Relaxed structures from a DFT study of the aqueous cleavage of the B-N bond of B(OH)2-NHB(NH2)2 (a cluster model of boron nitride) by F⁻; 3 further explicit waters

They can include metastable forms and fragments. Learned potentials proposed many of the starting structures.

The reactants' complex (2 B, 1 F, 13 H, 3 N and 5 O atoms, charge -1, singlet), relaxed in B3LYP-D4 in a continuum of water:
24
pbc="F F F"
N 0.177 2.706 -2.615
B 0.274 1.984 -1.388
N 1.547 1.886 -0.711
N -0.891 1.3 -0.865
B -1.033 0.449 0.283
O -2.21 -0.266 0.401
O -0.022 0.386 1.213
F 0.162 -1.738 2.668
O 1.072 -2.719 0.428
O 2.344 -0.873 -1.298
O -2.391 -1.883 2.618
H -0.671 2.748 -3.169
H 0.961 3.198 -3.03
H 1.544 1.671 0.282
H 2.292 2.529 -0.967
H -1.722 1.354 -1.448
H -2.285 -0.83 1.208
H -0.03 -0.399 1.826
H 0.289 -3.047 -0.04
H 0.723 -2.374 1.297
H 1.86 -1.436 -0.653
H 2.067 0.053 -1.107
H -1.392 -1.921 2.703
H -2.663 -2.777 2.363

The products' complex (2 B, 1 F, 13 H, 3 N and 5 O atoms, charge -1, singlet), relaxed in B3LYP-D4 in a continuum of water:
24
pbc="F F F"
N -0.956 1.121 -1.584
B -0.084 1.769 -0.638
N -0.595 2.15 0.651
N 1.328 1.881 -0.914
B -1.196 -1.553 0.993
O -1.047 -2.907 1.499
O -1.051 -1.622 -0.461
F -2.552 -1.045 1.294
O 1.435 -2.514 -1.21
O 2.273 -0.469 0.563
O -0.247 -0.649 1.66
H -1.962 1.25 -1.508
H -0.662 1.014 -2.551
H -1.594 2.273 0.79
H -0.048 2.746 1.265
H 1.878 2.563 -0.397
H -1.02 -2.905 2.465
H -1.026 -0.724 -0.855
H 1.929 -1.867 -0.661
H 0.499 -2.283 -0.987
H 1.414 -0.63 1.029
H 2.061 0.317 0.007
H 1.652 1.799 -1.875
H -0.426 0.285 1.425

An intermediate (2 B, 1 F, 13 H, 3 N and 5 O atoms, charge -1, singlet), relaxed in B3LYP-D4 in a continuum of water:
24
pbc="F F F"
N 1.542 0.6 0.466
B 0.398 -0.189 0.858
N 0.046 -0.238 2.264
N -0.43 -0.84 -0.117
B -0.56 -0.527 -1.604
O 0.725 -0.418 -2.296
O -1.325 0.717 -1.827
F -1.328 -1.63 -2.212
O -1.501 2.249 2.145
O 1.034 -3.294 -0.275
O -0.25 2.756 -0.356
H 1.925 0.469 -0.466
H 2.254 0.835 1.151
H -0.612 -0.944 2.584
H 0.76 -0.054 2.965
H -1.293 -1.216 0.275
H 1.257 -1.211 -2.144
H -1.387 0.911 -2.774
H -1.024 1.398 2.289
H -1.161 2.537 1.269
H 0.631 -3.776 -1.012
H 0.514 -2.448 -0.221
H -0.711 2.105 -0.945
H 0.496 2.21 -0.017

An intermediate (2 B, 1 F, 13 H, 3 N and 5 O atoms, charge -1, singlet), relaxed in B3LYP-D4 in a continuum of water:
24
pbc="F F F"
N -2.382 -0.205 2.382
B -1.155 0.18 1.797
N -0.523 1.419 2.043
N -0.47 -0.79 0.862
B -1.069 -0.872 -0.679
O -0.226 -1.731 -1.452
O -1.283 0.463 -1.169
F -2.349 -1.508 -0.513
O 2.164 -0.592 -1.853
O 2.414 -0.127 0.664
O 0.943 1.564 -2.502
H -2.85 -1.074 2.152
H -2.91 0.396 3.005
H -0.933 2.145 2.622
H 0.362 1.679 1.621
H -0.514 -1.743 1.238
H 0.676 -1.346 -1.638
H -0.505 0.841 -1.632
H 2.898 -0.95 -2.371
H 1.494 0.716 -2.328
H 2.397 -0.301 -0.345
H 2.516 0.831 0.756
H 0.767 1.567 -3.454
H 0.539 -0.561 0.795

An intermediate (2 B, 1 F, 13 H, 3 N and 5 O atoms, charge -1, singlet), relaxed in B3LYP-D4 in a continuum of water:
24
pbc="F F F"
N 1.403 0.626 1.702
B 0.432 -0.398 1.74
N -0.533 -0.537 2.761
N 0.428 -1.411 0.616
B -0.523 -1.044 -0.727
O -1.917 -1.137 -0.298
O -0.109 0.149 -1.299
F -0.276 -2.223 -1.557
O 2.422 0.673 -1.284
O -1.304 0.71 -3.543
O -0.98 2.274 -0.064
H 2.005 0.761 0.893
H 1.448 1.369 2.391
H -0.627 0.124 3.525
H -1.223 -1.28 2.773
H 0.116 -2.326 0.955
H -2.24 -0.26 -0.052
H 1.377 -1.549 0.258
H 2.871 -0.058 -1.732
H 1.427 0.434 -1.318
H -0.854 0.475 -2.66
H -2.221 0.909 -3.307
H -0.643 1.44 -0.539
H -0.479 2.277 0.765

A reactant or product on its own (2 B, 7 H, 3 N and 2 O atoms, singlet), relaxed in B3LYP-D4 in a continuum of water:
14
pbc="F F F"
N 1.268 0.641 -1.154
B 0.396 0.937 -0.065
N 0.365 2.25 0.501
N -0.483 -0.084 0.497
B -0.671 -1.453 0.158
O 0.046 -2.025 -0.876
O -1.564 -2.276 0.825
H 1.319 -0.276 -1.581
H 1.886 1.332 -1.564
H -0.236 2.506 1.276
H 0.952 3.008 0.172
H -1.058 0.241 1.272
H -0.172 -2.96 -1.002
H -2.047 -1.84 1.542
